Relaxed crystal structures

Sc16Ge15MoO56 (C2/m), relaxed in r2SCAN:
{"group": "C2/m", "cell": {"a": 13.63, "b": 13.609, "c": 9.64, "beta": 90.09}, "sites": [["Sc", "2a", 0, 0, 0], ["Sc", "2b", 0, 0.5, 0], ["Sc", "4f", 0.25, 0.25, 0.5], ["Sc", "4h", 0, 0.2455, 0.5], ["Sc", "4i", 0.2501, 0, 0.0008], ["Sc", "8j", 0.1255, 0.1254, 0.2488], ["Sc", "8j", 0.1266, 0.3751, 0.2492], ["Ge", "2c", 0, 0, 0.5], ["Ge", "4e", 0.25, 0.25, 0], ["Ge", "4g", 0, 0.25, 0], ["Ge", "4i", 0.2487, 0, 0.502], ["Ge", "8j", 0.1245, 0.1251, 0.7505], ["Ge", "8j", 0.1247, 0.3739, 0.7514], ["Mo", "2d", 0, 0.5, 0.5], ["O", "4i", 0.125, 0, 0.1247], ["O", "4i", 0.1253, 0, 0.4174], ["O", "4i", 0.1245, 0, 0.8317], ["O", "4i", 0.3686, 0, 0.5969], ["O", "4i", 0.3746, 0, 0.8781], ["O", "4i", 0.376, 0, 0.1705], ["O", "8j", 0.0165, 0.3912, 0.6328], ["O", "8j", 0.0211, 0.1035, 0.6247], ["O", "8j", 0.0209, 0.1464, 0.8748], ["O", "8j", 0.0231, 0.3534, 0.8781], ["O", "8j", 0.1253, 0.2496, 0.0818], ["O", "8j", 0.125, 0.2497, 0.6693], ["O", "8j", 0.1258, 0.2488, 0.3751], ["O", "8j", 0.2254, 0.1048, 0.6239], ["O", "8j", 0.225, 0.3971, 0.6222], ["O", "8j", 0.2279, 0.1464, 0.8757], ["O", "8j", 0.2291, 0.3536, 0.8742]]}

Sc16AlGe15O56 (R-3m), relaxed in r2SCAN:
{"group": "R-3m", "cell": {"a": 13.595, "c": 16.615}, "sites": [["Sc", "3a", 0, 0, 0], ["Sc", "9e", 0.5, 0, 0], ["Sc", "18g", 0.2439, 0, 0.5], ["Sc", "18h", 0.0837, 0.9163, 0.1664], ["Al", "3b", 0, 0, 0.5], ["Ge", "9d", 0.5, 0, 0.5], ["Ge", "18f", 0.2501, 0, 0], ["Ge", "18h", 0.0833, 0.9167, 0.6657], ["O", "6c", 0, 0, 0.1252], ["O", "18h", 0.069, 0.931, 0.3064], ["O", "18h", 0.0694, 0.9306, 0.5558], ["O", "18h", 0.0976, 0.9024, 0.0275], ["O", "18h", 0.0978, 0.9022, 0.7767], ["O", "18h", 0.1664, 0.8336, 0.4582], ["O", "36i", 0.0289, 0.2634, 0.8894], ["O", "36i", 0.0285, 0.2646, 0.6395]]}

Sc16Ge15VO56 (R-3m), relaxed in r2SCAN:
{"group": "R-3m", "cell": {"a": 13.593, "c": 16.656}, "sites": [["Sc", "3a", 0, 0, 0], ["Sc", "9e", 0.5, 0, 0], ["Sc", "18g", 0.2499, 0, 0.5], ["Sc", "18h", 0.0834, 0.9166, 0.1665], ["Ge", "9d", 0.5, 0, 0.5], ["Ge", "18f", 0.25, 0, 0], ["Ge", "18h", 0.0836, 0.9164, 0.6669], ["V", "3b", 0, 0, 0.5], ["O", "6c", 0, 0, 0.1249], ["O", "18h", 0.0689, 0.9311, 0.3067], ["O", "18h", 0.0705, 0.9295, 0.556], ["O", "18h", 0.0977, 0.9023, 0.0273], ["O", "18h", 0.0976, 0.9024, 0.7774], ["O", "18h", 0.1666, 0.8334, 0.2085], ["O", "36i", 0.0285, 0.2645, 0.6398], ["O", "36i", 0.0287, 0.2643, 0.8893]]}

Sc2Ge2O7 (Fd-3m), relaxed in HSEsol:
{"group": "Fd-3m", "origin": 2, "cell": {"a": 9.524}, "sites": [["Sc", "16c", 0, 0, 0], ["Ge", "16d", 0.5, 0.5, 0.5], ["O", "8a", 0.125, 0.125, 0.125], ["O", "48f", 0.4178, 0.125, 0.125]]}

Sc16Ge15RuO56 (R-3m), relaxed in r2SCAN:
{"group": "R-3m", "cell": {"a": 13.618, "c": 16.647}, "sites": [["Sc", "3a", 0, 0, 0], ["Sc", "9e", 0.5, 0, 0], ["Sc", "18g", 0.2517, 0, 0.5], ["Sc", "18h", 0.0832, 0.9168, 0.1666], ["Ge", "9d", 0.5, 0, 0.5], ["Ge", "18f", 0.2497, 0, 0], ["Ge", "18h", 0.0839, 0.9161, 0.6665], ["Ru", "3b", 0, 0, 0.5], ["O", "6c", 0, 0, 0.125], ["O", "18h", 0.0686, 0.9314, 0.3087], ["O", "18h", 0.0737, 0.9263, 0.5545], ["O", "18h", 0.0974, 0.9026, 0.7771], ["O", "18h", 0.0976, 0.9024, 0.0276], ["O", "18h", 0.1658, 0.8342, 0.2089], ["O", "36i", 0.029, 0.2641, 0.8893], ["O", "36i", 0.0288, 0.2651, 0.6402]]}

Sc16Ge15NbO56 (R-3m), relaxed in r2SCAN:
{"group": "R-3m", "cell": {"a": 13.63, "c": 16.689}, "sites": [["Sc", "3a", 0, 0, 0], ["Sc", "9e", 0.5, 0, 0], ["Sc", "18g", 0.2526, 0, 0.5], ["Sc", "18h", 0.0832, 0.9168, 0.1667], ["Ge", "9d", 0.5, 0, 0.5], ["Ge", "18f", 0.2497, 0, 0], ["Ge", "18h", 0.0844, 0.9156, 0.6669], ["Nb", "3b", 0, 0, 0.5], ["O", "6c", 0, 0, 0.1249], ["O", "18h", 0.0685, 0.9315, 0.3093], ["O", "18h", 0.0756, 0.9244, 0.5549], ["O", "18h", 0.0973, 0.9027, 0.7774], ["O", "18h", 0.0976, 0.9024, 0.0275], ["O", "18h", 0.1656, 0.8344, 0.2092], ["O", "36i", 0.0289, 0.264, 0.8892], ["O", "36i", 0.0285, 0.2653, 0.6413]]}

Sc16TiGe15O56 (R-3m), relaxed in r2SCAN:
{"group": "R-3m", "cell": {"a": 13.595, "c": 16.688}, "sites": [["Sc", "3a", 0, 0, 0], ["Sc", "9e", 0.5, 0, 0], ["Sc", "18g", 0.25, 0, 0.5], ["Sc", "18h", 0.0834, 0.9166, 0.1664], ["Ti", "3b", 0, 0, 0.5], ["Ge", "9d", 0.5, 0, 0.5], ["Ge", "18f", 0.25, 0, 0], ["Ge", "18h", 0.0839, 0.9161, 0.6675], ["O", "6c", 0, 0, 0.1248], ["O", "18h", 0.0688, 0.9312, 0.3064], ["O", "18h", 0.071, 0.929, 0.557], ["O", "18h", 0.0977, 0.9023, 0.0273], ["O", "18h", 0.0976, 0.9024, 0.7777], ["O", "18h", 0.1667, 0.8333, 0.2086], ["O", "36i", 0.0285, 0.2646, 0.6404], ["O", "36i", 0.0285, 0.2643, 0.8893]]}

MnSc16Ge15O56 (R-3m), relaxed in r2SCAN:
{"group": "R-3m", "cell": {"a": 13.583, "c": 16.641}, "sites": [["Mn", "3a", 0, 0, 0], ["Sc", "3b", 0, 0, 0.5], ["Sc", "9d", 0.5, 0, 0.5], ["Sc", "18f", 0.2489, 0, 0], ["Sc", "18h", 0.0835, 0.9165, 0.6662], ["Ge", "9e", 0.5, 0, 0], ["Ge", "18g", 0.25, 0, 0.5], ["Ge", "18h", 0.0833, 0.9167, 0.1668], ["O", "6c", 0, 0, 0.3751], ["O", "18h", 0.0695, 0.9305, 0.0556], ["O", "18h", 0.069, 0.931, 0.8064], ["O", "18h", 0.0976, 0.9024, 0.2773], ["O", "18h", 0.0977, 0.9023, 0.5274], ["O", "18h", 0.1666, 0.8334, 0.7084], ["O", "36i", 0.0287, 0.2643, 0.1393], ["O", "36i", 0.0288, 0.2643, 0.3894]]}

Sc16SnGe15O56 (R-3m), relaxed in r2SCAN:
{"group": "R-3m", "cell": {"a": 13.632, "c": 16.7}, "sites": [["Sc", "3a", 0, 0, 0], ["Sc", "9e", 0.5, 0, 0], ["Sc", "18g", 0.2529, 0, 0.5], ["Sc", "18h", 0.0831, 0.9169, 0.167], ["Sn", "3b", 0, 0, 0.5], ["Ge", "9d", 0.5, 0, 0.5], ["Ge", "18f", 0.2496, 0, 0], ["Ge", "18h", 0.0845, 0.9155, 0.6671], ["O", "6c", 0, 0, 0.125], ["O", "18h", 0.0685, 0.9315, 0.3084], ["O", "18h", 0.075, 0.925, 0.5561], ["O", "18h", 0.0974, 0.9026, 0.7775], ["O", "18h", 0.0975, 0.9025, 0.0274], ["O", "18h", 0.1659, 0.8341, 0.209], ["O", "36i", 0.0288, 0.2641, 0.8892], ["O", "36i", 0.0287, 0.2655, 0.6414]]}
